Relaxed structures from a DFT study of these cases:
- tetrakis(dimethylamido)hafnium adsorbed on a full inhibitor layer of methanethiol (bound by MeSH → CH3S* + ½ H2; 6.3 per nm²) on bare Ru(0001)
- the reaction Hf(NMe2)4 → C8H23HfN4* + H* (by C-H scission; Hf(NMe2)4 = tetrakis(dimethylamido)hafnium) at a full inhibitor layer of methanethiol (bound by MeSH → CH3S* + ½ H2; 6.3 per nm²) on bare Ru(0001)
- the reaction [CH3S]* + Hf(NMe2)4 → NMe2* + [CH3S]Hf(NMe2)3 (Hf(NMe2)4 = tetrakis(dimethylamido)hafnium) at a full inhibitor layer of methanethiol (bound by MeSH → CH3S* + ½ H2; 6.3 per nm²) on bare Ru(0001)
- the reaction Hf(NMe2)4 → Hf(NMe2)3* + NMe2* (Hf(NMe2)4 = tetrakis(dimethylamido)hafnium) at a full inhibitor layer of methanethiol (bound by MeSH → CH3S* + ½ H2; 6.3 per nm²) on bare Ru(0001)
- tetrakis(dimethylamido)hafnium adsorbed on a full inhibitor layer of methanethiol (bound by MeSH → CH3S* + ½ H2; 6.3 per nm²), less one molecule per cell, on bare Ru(0001)
- the reaction Hf(NMe2)4 → C8H23HfN4* + H* (by C-H scission; Hf(NMe2)4 = tetrakis(dimethylamido)hafnium) at a full inhibitor layer of methanethiol (bound by MeSH → CH3S* + ½ H2; 6.3 per nm²), less one molecule per cell, on bare Ru(0001)
- the reaction [CH3S]* + Hf(NMe2)4 → NMe2* + [CH3S]Hf(NMe2)3 (Hf(NMe2)4 = tetrakis(dimethylamido)hafnium) at a full inhibitor layer of methanethiol (bound by MeSH → CH3S* + ½ H2; 6.3 per nm²), less one molecule per cell, on bare Ru(0001)

They can include metastable forms and reference structures, such as a clean host or a free molecule. Learned potentials proposed many of the starting structures, and made any amorphous part.

A slab (C10H30Ru100S10), relaxed in r2SCAN+rVV10 with the first 50 atoms held:
150
Lattice="13.485 0 0 -6.7425 11.6784 0 0 0 25" pbc="T T F"
Ru 0 1.557 6
Ru 2.697 1.557 6
Ru 5.394 1.557 6
Ru 8.091 1.557 6
Ru 10.788 1.557 6
Ru -1.349 3.893 6
Ru 1.348 3.893 6
Ru 4.045 3.893 6
Ru 6.742 3.893 6
Ru 9.439 3.893 6
Ru -2.697 6.229 6
Ru 0 6.229 6
Ru 2.697 6.229 6
Ru 5.394 6.229 6
Ru 8.091 6.229 6
Ru -4.046 8.564 6
Ru -1.349 8.564 6
Ru 1.348 8.564 6
Ru 4.045 8.564 6
Ru 6.742 8.564 6
Ru -5.394 10.9 6
Ru -2.697 10.9 6
Ru 0 10.9 6
Ru 2.697 10.9 6
Ru 5.394 10.9 6
Ru 1.348 0.779 8.126
Ru 4.045 0.779 8.126
Ru 6.742 0.779 8.126
Ru 9.439 0.779 8.126
Ru 12.136 0.779 8.126
Ru 0 3.114 8.126
Ru 2.697 3.114 8.126
Ru 5.394 3.114 8.126
Ru 8.091 3.114 8.126
Ru 10.788 3.114 8.126
Ru -1.349 5.45 8.126
Ru 1.348 5.45 8.126
Ru 4.045 5.45 8.126
Ru 6.742 5.45 8.126
Ru 9.439 5.45 8.126
Ru -2.697 7.786 8.126
Ru 0 7.786 8.126
Ru 2.697 7.786 8.126
Ru 5.394 7.786 8.126
Ru 8.091 7.786 8.126
Ru -4.046 10.121 8.126
Ru -1.349 10.121 8.126
Ru 1.348 10.121 8.126
Ru 4.045 10.121 8.126
Ru 6.742 10.121 8.126
Ru 0.005 1.545 10.232
Ru 2.706 1.545 10.214
Ru 8.108 1.553 10.231
Ru 1.366 3.888 10.231
Ru 6.748 3.881 10.232
Ru 9.449 3.881 10.214
Ru 0.006 6.217 10.232
Ru 2.706 6.217 10.214
Ru 8.109 6.224 10.231
Ru -4.036 8.552 10.213
Ru 1.366 8.56 10.231
Ru 6.748 8.553 10.232
Ru -5.377 10.896 10.231
Ru 0.006 10.889 10.232
Ru 2.706 10.888 10.214
Ru 5.381 1.547 10.266
Ru 10.795 1.558 10.287
Ru -1.361 3.883 10.265
Ru 4.052 3.894 10.287
Ru -2.69 6.23 10.287
Ru 5.381 6.218 10.265
Ru -1.361 8.554 10.265
Ru 4.052 8.565 10.287
Ru -2.69 10.901 10.287
Ru 5.381 10.89 10.265
Ru 1.356 0.743 12.278
Ru 6.729 0.773 12.285
Ru 9.417 0.769 12.311
Ru 12.191 0.768 12.305
Ru -0.013 3.108 12.284
Ru 2.675 3.105 12.312
Ru 5.448 3.103 12.305
Ru 8.098 3.079 12.279
Ru -1.294 5.439 12.305
Ru 1.355 5.414 12.278
Ru 6.729 5.444 12.284
Ru 9.417 5.441 12.311
Ru 8.098 7.75 12.278
Ru -0.014 7.78 12.284
Ru 2.675 7.776 12.311
Ru 5.448 7.775 12.304
Ru -4.067 10.112 12.311
Ru -1.294 10.11 12.304
Ru 1.355 10.086 12.279
Ru 6.73 10.115 12.284
Ru 4.096 0.747 12.577
Ru 10.838 3.085 12.577
Ru 4.096 5.419 12.577
Ru -2.646 7.756 12.577
Ru 4.096 10.091 12.577
S 2.514 1.569 14.026
S 9.258 3.91 14.024
S 2.514 6.241 14.026
S -4.228 8.577 14.026
S 2.515 10.916 14.024
S 5.629 0.119 14.201
S -1.114 2.446 14.195
S 5.629 4.788 14.198
S -1.115 7.122 14.198
S 5.629 9.455 14.197
H 5.44 2.21 15.422
H -1.279 4.53 15.431
H 5.448 6.874 15.43
H -1.289 9.209 15.429
H 5.461 11.542 15.426
C 5.795 1.212 15.68
C -0.941 3.524 15.683
C 5.798 5.872 15.683
C -0.94 8.207 15.682
C 5.801 10.537 15.683
C 2.423 1.101 15.799
C 9.17 3.466 15.802
C 2.425 5.77 15.797
C -4.312 8.106 15.797
C 2.425 10.468 15.8
H 2.717 0.053 15.872
H 6.859 1.249 15.917
H 9.462 2.419 15.892
H 0.121 3.542 15.927
H 2.72 4.722 15.869
H 6.861 5.902 15.921
H -4.016 7.059 15.869
H 0.124 8.235 15.918
H 2.715 9.42 15.887
H 6.863 10.558 15.928
H 1.385 1.23 16.105
H 8.132 3.601 16.108
H 1.386 5.896 16.104
H 8.136 8.233 16.108
H 1.388 10.604 16.106
H 3.082 1.737 16.388
H 9.831 4.11 16.381
H 3.083 6.406 16.386
H -3.652 8.743 16.384
H 3.087 11.109 16.382
H 5.236 0.785 16.513
H -1.513 3.099 16.509
H 5.235 5.443 16.513
H -1.501 7.78 16.514
H 5.229 10.115 16.51

A slab (C10H30Ru100S10), relaxed in r2SCAN+rVV10 with the first 50 atoms held:
150
Lattice="13.485 0 0 -6.7425 11.6784 0 0 0 25" pbc="T T F"
Ru 0 1.557 6
Ru 2.697 1.557 6
Ru 5.394 1.557 6
Ru 8.091 1.557 6
Ru 10.788 1.557 6
Ru -1.349 3.893 6
Ru 1.348 3.893 6
Ru 4.045 3.893 6
Ru 6.742 3.893 6
Ru 9.439 3.893 6
Ru -2.697 6.229 6
Ru 0 6.229 6
Ru 2.697 6.229 6
Ru 5.394 6.229 6
Ru 8.091 6.229 6
Ru -4.046 8.564 6
Ru -1.349 8.564 6
Ru 1.348 8.564 6
Ru 4.045 8.564 6
Ru 6.742 8.564 6
Ru -5.394 10.9 6
Ru -2.697 10.9 6
Ru 0 10.9 6
Ru 2.697 10.9 6
Ru 5.394 10.9 6
Ru 1.348 0.779 8.126
Ru 4.045 0.779 8.126
Ru 6.742 0.779 8.126
Ru 9.439 0.779 8.126
Ru 12.136 0.779 8.126
Ru 0 3.114 8.126
Ru 2.697 3.114 8.126
Ru 5.394 3.114 8.126
Ru 8.091 3.114 8.126
Ru 10.788 3.114 8.126
Ru -1.349 5.45 8.126
Ru 1.348 5.45 8.126
Ru 4.045 5.45 8.126
Ru 6.742 5.45 8.126
Ru 9.439 5.45 8.126
Ru -2.697 7.786 8.126
Ru 0 7.786 8.126
Ru 2.697 7.786 8.126
Ru 5.394 7.786 8.126
Ru 8.091 7.786 8.126
Ru -4.046 10.121 8.126
Ru -1.349 10.121 8.126
Ru 1.348 10.121 8.126
Ru 4.045 10.121 8.126
Ru 6.742 10.121 8.126
Ru 0.012 1.549 10.243
Ru 2.706 1.55 10.214
Ru 1.345 3.897 10.239
Ru 4.06 3.882 10.244
Ru 9.448 3.891 10.221
Ru 0.01 6.223 10.233
Ru 2.704 6.22 10.221
Ru 5.402 6.222 10.235
Ru 8.088 6.237 10.238
Ru -4.038 8.561 10.219
Ru 1.35 8.576 10.229
Ru 4.051 8.559 10.24
Ru -5.393 10.909 10.246
Ru 0.005 10.899 10.231
Ru 2.704 10.899 10.228
Ru 5.408 10.884 10.235
Ru 5.376 1.546 10.265
Ru 8.103 1.572 10.273
Ru 10.788 1.561 10.269
Ru -1.365 3.878 10.277
Ru 6.752 3.89 10.266
Ru -2.691 6.24 10.265
Ru -1.361 8.554 10.255
Ru 6.748 8.559 10.252
Ru -2.688 10.909 10.273
Ru 1.345 0.739 12.311
Ru 6.743 0.799 12.269
Ru 9.42 0.772 12.32
Ru 12.184 0.779 12.287
Ru 0.028 3.133 12.301
Ru 2.697 3.12 12.273
Ru 5.452 3.148 12.348
Ru 8.097 3.099 12.331
Ru -1.298 5.446 12.311
Ru 1.359 5.427 12.302
Ru 6.714 5.428 12.345
Ru 9.426 5.444 12.284
Ru 4.033 5.469 12.294
Ru 0.003 7.799 12.277
Ru 2.685 7.791 12.285
Ru 5.419 7.82 12.31
Ru 8.091 7.75 12.299
Ru -4.073 10.118 12.292
Ru 1.341 10.114 12.297
Ru 4.033 10.12 12.296
Ru -1.293 10.156 12.318
Ru 6.721 10.081 12.354
Ru 10.854 3.071 12.542
Ru 4.11 0.752 12.566
Ru -2.645 7.769 12.562
S 2.569 1.692 14.001
S 2.664 6.242 14.014
S -4.168 8.667 14.009
S 2.653 10.826 14.028
S 12.237 2.101 14.143
S 9.459 4.073 14.055
S -1.114 6.983 14.086
S 5.717 4.451 14.307
S 5.697 9.002 14.329
S -1.752 11.178 14.344
H 7.068 0.865 14.619
H 7.314 7.315 15.134
C 6.337 0.349 15.256
H 7.429 3.047 15.413
C 6.45 7.835 15.546
H 10.422 1.407 15.571
H -2.305 4.69 15.619
C 11.494 1.523 15.725
C 6.745 3.838 15.71
C 10.104 4.544 15.719
H -0.933 8.701 15.741
C 2.873 1.805 15.797
C 2.867 5.975 15.815
H 5.673 7.102 15.767
C -0.895 7.613 15.79
C -3.994 8.911 15.811
C 2.743 10.264 15.774
H 0.116 11.268 15.841
H 11.953 0.559 15.944
H 5.868 1.079 15.916
H 3.728 2.466 15.94
H 3.701 5.28 15.938
H 2.116 9.376 15.854
H 9.613 5.478 15.991
H -3.06 9.44 15.986
H 3.785 10.014 15.977
H 7.3 4.685 16.114
H 0.091 7.281 16.116
H -4.837 9.529 16.116
H 3.078 0.804 16.179
H 1.943 5.551 16.208
H 1.977 2.225 16.255
H 3.093 6.931 16.288
H -4.021 7.948 16.319
H 9.869 3.766 16.443
H -1.669 7.215 16.446
H 2.386 11.056 16.431
H 11.712 2.242 16.514
H 6.046 3.475 16.468
H 6.709 8.387 16.451

A slab (C18H54HfN4Ru100S10), relaxed in r2SCAN+rVV10 with the first 50 atoms held:
187
Lattice="13.485 0 0 -6.7425 11.6784 0 0 0 30" pbc="T T F"
Ru 0 1.557 6
Ru 2.697 1.557 6
Ru 5.394 1.557 6
Ru 8.091 1.557 6
Ru 10.788 1.557 6
Ru -1.349 3.893 6
Ru 1.348 3.893 6
Ru 4.045 3.893 6
Ru 6.742 3.893 6
Ru 9.439 3.893 6
Ru -2.697 6.229 6
Ru 0 6.229 6
Ru 2.697 6.229 6
Ru 5.394 6.229 6
Ru 8.091 6.229 6
Ru -4.046 8.564 6
Ru -1.349 8.564 6
Ru 1.348 8.564 6
Ru 4.045 8.564 6
Ru 6.742 8.564 6
Ru -5.394 10.9 6
Ru -2.697 10.9 6
Ru 0 10.9 6
Ru 2.697 10.9 6
Ru 5.394 10.9 6
Ru 1.348 0.779 8.126
Ru 4.045 0.779 8.126
Ru 6.742 0.779 8.126
Ru 9.439 0.779 8.126
Ru 12.136 0.779 8.126
Ru 0 3.114 8.126
Ru 2.697 3.114 8.126
Ru 5.394 3.114 8.126
Ru 8.091 3.114 8.126
Ru 10.788 3.114 8.126
Ru -1.349 5.45 8.126
Ru 1.348 5.45 8.126
Ru 4.045 5.45 8.126
Ru 6.742 5.45 8.126
Ru 9.439 5.45 8.126
Ru -2.697 7.786 8.126
Ru 0 7.786 8.126
Ru 2.697 7.786 8.126
Ru 5.394 7.786 8.126
Ru 8.091 7.786 8.126
Ru -4.046 10.121 8.126
Ru -1.349 10.121 8.126
Ru 1.348 10.121 8.126
Ru 4.045 10.121 8.126
Ru 6.742 10.121 8.126
Ru 2.697 1.545 10.226
Ru 4.05 3.878 10.243
Ru 9.448 3.893 10.238
Ru 0.013 6.219 10.237
Ru 2.703 6.219 10.217
Ru 5.403 6.213 10.228
Ru 8.091 6.239 10.242
Ru -4.039 8.561 10.218
Ru 1.341 8.573 10.204
Ru 4.056 8.565 10.227
Ru 6.748 8.558 10.247
Ru -0.002 10.904 10.218
Ru 2.702 10.9 10.22
Ru 10.807 1.536 10.28
Ru -0.014 1.558 10.288
Ru 5.378 1.553 10.255
Ru 8.101 1.569 10.254
Ru -1.344 3.878 10.267
Ru 1.339 3.891 10.265
Ru 6.752 3.889 10.262
Ru -2.695 6.248 10.266
Ru -1.366 8.549 10.254
Ru -5.409 10.915 10.256
Ru -2.7 10.91 10.261
Ru 5.407 10.915 10.257
Ru 2.689 7.801 12.248
Ru 1.34 0.752 12.312
Ru 6.746 0.792 12.288
Ru 9.419 0.755 12.309
Ru 2.698 3.128 12.287
Ru 8.105 3.11 12.321
Ru 10.804 3.105 12.309
Ru 5.43 3.169 12.336
Ru -1.319 5.435 12.294
Ru 1.367 5.442 12.304
Ru 6.723 5.415 12.344
Ru 9.429 5.418 12.284
Ru 4.039 5.475 12.286
Ru 0.001 7.788 12.265
Ru 5.426 7.795 12.293
Ru 8.097 7.76 12.301
Ru -4.073 10.125 12.285
Ru -1.306 10.126 12.3
Ru 1.329 10.088 12.267
Ru 4.029 10.114 12.283
Ru 6.716 10.053 12.34
Ru -0.022 3.144 12.385
Ru 12.175 0.765 12.48
Ru 4.085 0.768 12.554
Ru -2.626 7.772 12.564
S 2.573 1.663 14.009
S 2.759 6.377 14.002
S -4.129 8.702 14.006
S 2.605 10.73 14.008
S 9.581 4.004 14.079
S -1.084 7.06 14.135
S -1.13 11.597 14.062
S 5.72 4.427 14.312
S 5.718 8.855 14.338
N 12.192 0.641 14.495
H -6.176 11.354 14.705
H 10.227 1.279 14.832
S -0.201 3.515 14.944
H 7.541 7.401 15.153
C 13.263 0.117 15.31
C 11.183 1.153 15.337
H 7.335 2.816 15.26
H 2.074 4.199 15.255
H -0.873 9.057 15.456
C 6.74 3.647 15.636
C 9.937 4.94 15.626
H -2.523 5.311 15.552
C 6.605 7.787 15.55
H 11.398 2.21 15.683
H 0.93 5.487 15.729
H 9.241 5.779 15.67
C 3.287 6.656 15.734
H 3.944 7.523 15.713
C -0.804 7.995 15.687
C 2.882 1.559 15.809
C 1.131 4.42 15.756
H 5.953 6.941 15.761
C -3.919 9.066 15.791
H 1.987 9.304 15.833
C 2.653 10.162 15.754
C 5.883 0.114 15.863
H 0.219 0.915 15.927
H -3.002 9.64 15.904
H 3.77 2.148 16.034
H 0.206 7.747 16.013
H 3.683 9.875 15.977
H 6.135 11.019 15.992
H 3.027 0.51 16.066
H 5.902 1.174 16.101
H 7.389 4.405 16.073
H 3.823 5.767 16.071
H -4.784 9.661 16.085
H 0.113 11.345 16.07
H 11.055 0.552 16.248
H 2.006 1.953 16.323
H 6.035 3.309 16.4
H 2.417 6.853 16.36
H -1.524 7.69 16.446
H -3.876 8.142 16.367
H 2.327 10.974 16.404
H -1.638 11.282 16.431
H 9.799 4.294 16.494
H 6.772 8.369 16.46
H 9.306 2.137 16.646
H 1.248 4.094 16.801
Hf -1.071 3.303 17.319
C 9.395 2.136 17.733
H 9.191 1.114 18.091
H 8.588 2.775 18.128
H 1.034 5.637 18.134
N 10.691 2.602 18.168
N -1.033 5.171 18.173
H 0.801 0.166 18.297
H 12.559 0.54 18.255
N 0.332 2.231 18.346
H -2.398 6.781 18.34
H -0.033 7.031 18.298
H 10.363 5.171 18.495
C 0.102 5.977 18.582
C 0.029 0.85 18.683
H 2.411 2.035 18.686
C -2.239 5.764 18.732
H 1.791 3.688 18.791
C 1.552 2.646 19.003
C 10.752 2.609 19.623
H 0.23 5.958 19.676
H -0.025 0.708 19.773
H -2.172 5.854 19.827
H 10.618 1.596 20.033
H 11.717 2.984 19.976
H 1.47 2.543 20.096
H 9.968 3.246 20.058

A slab (C18H54HfN4Ru100S10), relaxed in r2SCAN+rVV10 with the first 50 atoms held:
187
Lattice="13.485 0 0 -6.7425 11.6784 0 0 0 30" pbc="T T F"
Ru 0 1.557 6
Ru 2.697 1.557 6
Ru 5.394 1.557 6
Ru 8.091 1.557 6
Ru 10.788 1.557 6
Ru -1.349 3.893 6
Ru 1.348 3.893 6
Ru 4.045 3.893 6
Ru 6.742 3.893 6
Ru 9.439 3.893 6
Ru -2.697 6.229 6
Ru 0 6.229 6
Ru 2.697 6.229 6
Ru 5.394 6.229 6
Ru 8.091 6.229 6
Ru -4.046 8.564 6
Ru -1.349 8.564 6
Ru 1.348 8.564 6
Ru 4.045 8.564 6
Ru 6.742 8.564 6
Ru -5.394 10.9 6
Ru -2.697 10.9 6
Ru 0 10.9 6
Ru 2.697 10.9 6
Ru 5.394 10.9 6
Ru 1.348 0.779 8.126
Ru 4.045 0.779 8.126
Ru 6.742 0.779 8.126
Ru 9.439 0.779 8.126
Ru 12.136 0.779 8.126
Ru 0 3.114 8.126
Ru 2.697 3.114 8.126
Ru 5.394 3.114 8.126
Ru 8.091 3.114 8.126
Ru 10.788 3.114 8.126
Ru -1.349 5.45 8.126
Ru 1.348 5.45 8.126
Ru 4.045 5.45 8.126
Ru 6.742 5.45 8.126
Ru 9.439 5.45 8.126
Ru -2.697 7.786 8.126
Ru 0 7.786 8.126
Ru 2.697 7.786 8.126
Ru 5.394 7.786 8.126
Ru 8.091 7.786 8.126
Ru -4.046 10.121 8.126
Ru -1.349 10.121 8.126
Ru 1.348 10.121 8.126
Ru 4.045 10.121 8.126
Ru 6.742 10.121 8.126
Ru 5.382 1.528 10.246
Ru 0.001 1.551 10.239
Ru 2.702 1.552 10.201
Ru 1.335 3.912 10.236
Ru 4.06 3.886 10.205
Ru 6.755 3.892 10.237
Ru 9.442 3.888 10.235
Ru -2.692 6.212 10.23
Ru 2.689 6.239 10.211
Ru 5.414 6.225 10.244
Ru -4.04 8.556 10.207
Ru -1.33 8.561 10.217
Ru 1.343 8.569 10.232
Ru 0.014 10.899 10.233
Ru 8.112 1.578 10.265
Ru 10.789 1.562 10.282
Ru -1.378 3.878 10.266
Ru 0.003 6.228 10.257
Ru 8.069 6.244 10.266
Ru 4.051 8.577 10.256
Ru 6.765 8.573 10.276
Ru -5.403 10.897 10.265
Ru -2.698 10.92 10.254
Ru 2.711 10.91 10.257
Ru 5.407 10.891 10.275
Ru 2.698 3.14 12.232
Ru -2.671 7.785 12.242
Ru 1.336 0.791 12.29
Ru 6.767 0.787 12.302
Ru 12.183 0.8 12.33
Ru 0 3.146 12.257
Ru 5.407 3.129 12.259
Ru 8.099 3.1 12.326
Ru 1.35 5.435 12.314
Ru 9.463 5.444 12.29
Ru -1.312 5.484 12.341
Ru 4.005 5.453 12.251
Ru -0.031 7.759 12.337
Ru 2.689 7.806 12.294
Ru 5.379 7.817 12.297
Ru -4.053 10.128 12.281
Ru -1.314 10.127 12.282
Ru 1.36 10.085 12.266
Ru 9.389 0.715 12.357
Ru 4.008 10.132 12.355
Ru 6.744 10.165 12.429
Ru 4.077 0.773 12.537
Ru 8.114 7.771 12.479
Ru 10.837 3.064 12.586
Ru 6.662 5.359 12.57
S 2.591 1.777 13.992
S 2.797 6.293 14.016
S 6.678 7.052 14.039
S -3.831 8.622 13.98
S 9.416 4.094 14.077
S -1.217 11.544 14.079
S 5.523 4.155 14.31
S -0.973 6.785 14.312
S 11.783 1.818 14.423
H 0.083 3.526 14.394
S 3.014 11.125 14.355
H 0.848 9.857 14.457
N 6.863 10.125 14.496
H 5.071 9.075 14.776
H -4.809 11.109 14.867
H 7.074 2.446 15.001
C -0.392 2.861 15.138
C 1.722 10.041 15.102
H 2.185 9.075 15.299
C 5.778 9.731 15.282
C -5.781 10.939 15.323
H 0.796 5.438 15.421
H 0.499 0.25 15.51
C 6.581 3.276 15.494
H 5.144 10.639 15.527
H 0.368 2.227 15.58
H -2.619 5.122 15.674
C 0.074 6.199 15.709
C 3.433 6.423 15.733
H 4.315 7.062 15.696
C 2.921 2.18 15.756
H 3.971 2.453 15.828
C 10.086 4.366 15.774
H 8.03 6.142 15.773
C 7.114 6.726 15.778
C -3.548 8.306 15.757
H -2.761 10.993 15.846
C -1.723 11.323 15.831
H -0.847 3.495 15.897
H 7.319 3.953 15.921
H -3.609 7.234 15.93
H 8.821 1.81 15.986
H 2.302 3.039 16.013
H -2.533 8.639 15.967
H 1.385 10.517 16.024
H 3.708 5.424 16.073
H 0.59 7.071 16.113
H 10.496 3.43 16.151
H 6.298 6.158 16.223
H 5.933 2.917 16.299
H 7.257 7.672 16.295
H 6.085 9.327 16.256
H -5.644 10.473 16.318
H -1.074 10.562 16.263
H 5.133 0.585 16.369
H 2.685 1.327 16.392
H 9.291 4.709 16.437
H 2.669 6.858 16.376
H -4.279 8.853 16.35
H 7.397 0.914 16.484
H -0.607 5.81 16.471
Hf 10.986 0.349 16.854
C 8.299 1.411 16.865
H 3.693 9.205 16.885
H 7.98 2.264 17.483
N 9.138 0.505 17.598
H 0.309 1.045 17.59
H 0.279 2.8 17.837
N 11.869 1.836 17.935
H 4.917 8.435 17.899
C 4.16 9.235 17.874
C -0.183 1.85 18.147
N 4.726 10.539 18.147
H -1.911 3.866 18.461
H 0.837 11.061 18.471
H 10.146 2.823 18.609
H 3.383 8.97 18.608
C 11.228 2.856 18.736
C 1.736 11.633 18.753
H 0.061 1.708 19.211
H 2.41 10.975 19.299
H 8.147 0.751 19.436
C 5.359 10.565 19.444
H 6.222 9.883 19.487
H 5.701 11.569 19.686
H 11.45 2.721 19.806
H 4.662 10.246 20.235

A slab (C11H33NRu100S9), relaxed in r2SCAN+rVV10 with the first 50 atoms held:
154
Lattice="13.485 0 0 -6.7425 11.6784 0 0 0 30" pbc="T T F"
Ru 0 1.557 6
Ru 2.697 1.557 6
Ru 5.394 1.557 6
Ru 8.091 1.557 6
Ru 10.788 1.557 6
Ru -1.349 3.893 6
Ru 1.348 3.893 6
Ru 4.045 3.893 6
Ru 6.742 3.893 6
Ru 9.439 3.893 6
Ru -2.697 6.229 6
Ru 0 6.229 6
Ru 2.697 6.229 6
Ru 5.394 6.229 6
Ru 8.091 6.229 6
Ru -4.046 8.564 6
Ru -1.349 8.564 6
Ru 1.348 8.564 6
Ru 4.045 8.564 6
Ru 6.742 8.564 6
Ru -5.394 10.9 6
Ru -2.697 10.9 6
Ru 0 10.9 6
Ru 2.697 10.9 6
Ru 5.394 10.9 6
Ru 1.348 0.779 8.126
Ru 4.045 0.779 8.126
Ru 6.742 0.779 8.126
Ru 9.439 0.779 8.126
Ru 12.136 0.779 8.126
Ru 0 3.114 8.126
Ru 2.697 3.114 8.126
Ru 5.394 3.114 8.126
Ru 8.091 3.114 8.126
Ru 10.788 3.114 8.126
Ru -1.349 5.45 8.126
Ru 1.348 5.45 8.126
Ru 4.045 5.45 8.126
Ru 6.742 5.45 8.126
Ru 9.439 5.45 8.126
Ru -2.697 7.786 8.126
Ru 0 7.786 8.126
Ru 2.697 7.786 8.126
Ru 5.394 7.786 8.126
Ru 8.091 7.786 8.126
Ru -4.046 10.121 8.126
Ru -1.349 10.121 8.126
Ru 1.348 10.121 8.126
Ru 4.045 10.121 8.126
Ru 6.742 10.121 8.126
Ru -0.007 1.548 10.248
Ru 2.696 1.553 10.206
Ru 8.09 1.578 10.24
Ru 10.793 1.552 10.239
Ru -1.339 3.889 10.223
Ru 1.34 3.907 10.234
Ru 4.062 3.884 10.213
Ru 6.748 3.894 10.239
Ru 9.434 3.897 10.226
Ru -2.702 6.215 10.234
Ru 2.692 6.238 10.216
Ru -4.046 8.56 10.214
Ru -1.328 8.556 10.228
Ru 1.345 8.572 10.24
Ru 0.016 10.896 10.239
Ru 2.706 10.899 10.241
Ru 5.375 1.53 10.254
Ru 0.005 6.234 10.258
Ru 5.419 6.226 10.257
Ru 8.068 6.244 10.295
Ru 4.06 8.57 10.259
Ru 6.768 8.579 10.292
Ru -5.41 10.896 10.275
Ru -2.704 10.921 10.265
Ru 5.409 10.89 10.257
Ru 2.694 3.135 12.244
Ru 9.422 0.747 12.287
Ru 1.302 0.798 12.314
Ru 6.769 0.778 12.302
Ru 12.163 0.813 12.291
Ru -0.033 3.127 12.274
Ru 5.414 3.122 12.281
Ru 8.122 3.1 12.317
Ru 10.847 3.098 12.294
Ru 1.357 5.43 12.313
Ru 4.021 5.447 12.26
Ru 9.47 5.427 12.321
Ru -1.318 5.468 12.324
Ru -2.674 7.783 12.252
Ru 2.692 7.815 12.309
Ru 5.376 7.812 12.315
Ru -4.06 10.13 12.296
Ru -1.312 10.116 12.294
Ru 1.365 10.085 12.276
Ru 4.008 10.159 12.338
Ru -0.018 7.753 12.36
Ru 8.104 7.79 12.511
Ru 6.7 10.174 12.538
Ru 4.077 0.765 12.551
Ru 6.678 5.343 12.594
S 2.545 1.761 13.991
S 9.584 3.849 14.027
S 2.823 6.293 14.018
S -3.813 8.643 13.996
S 6.71 7.017 14.091
S -1.178 11.556 14.07
S -0.946 6.665 14.316
S 3.366 11.444 14.261
S 5.678 4.029 14.387
N 6.613 10.233 14.537
H 1.335 10.068 14.706
H 4.836 9.129 14.815
H -5.007 11.118 14.91
H 7.258 2.259 15.053
H 0.601 4.925 15.13
C 2.1 10.591 15.293
C 5.588 9.67 15.384
C -5.98 10.995 15.381
C 6.776 3.107 15.538
H 0.353 0.317 15.596
C 0.041 5.747 15.572
H 8.229 6.002 15.625
C 10.225 3.501 15.715
H 11.265 3.819 15.725
C 3.414 6.486 15.744
H 4.419 6.902 15.692
C 2.641 2.161 15.775
C 7.322 6.592 15.761
C -3.44 8.415 15.77
H 10.157 2.422 15.864
H 3.553 2.742 15.923
H 7.527 3.783 15.941
H -2.425 8.786 15.907
H 2.628 9.854 15.901
H 1.626 11.34 15.929
C -1.6 11.56 15.852
H 1.764 2.767 16.004
H -3.46 7.35 15.993
H 5.084 10.462 15.959
H -2.581 11.102 15.964
H 0.715 6.441 16.072
H 6.036 8.984 16.122
H 5.128 0.909 16.207
H 3.426 5.507 16.222
H -0.683 5.37 16.297
H 6.547 6.006 16.254
H 2.749 7.173 16.266
H 7.524 7.507 16.314
H 2.642 1.25 16.371
H 6.136 2.775 16.36
H -4.157 8.974 16.37
H -5.848 10.488 16.352
H -0.842 10.983 16.382
H 9.642 4.039 16.465
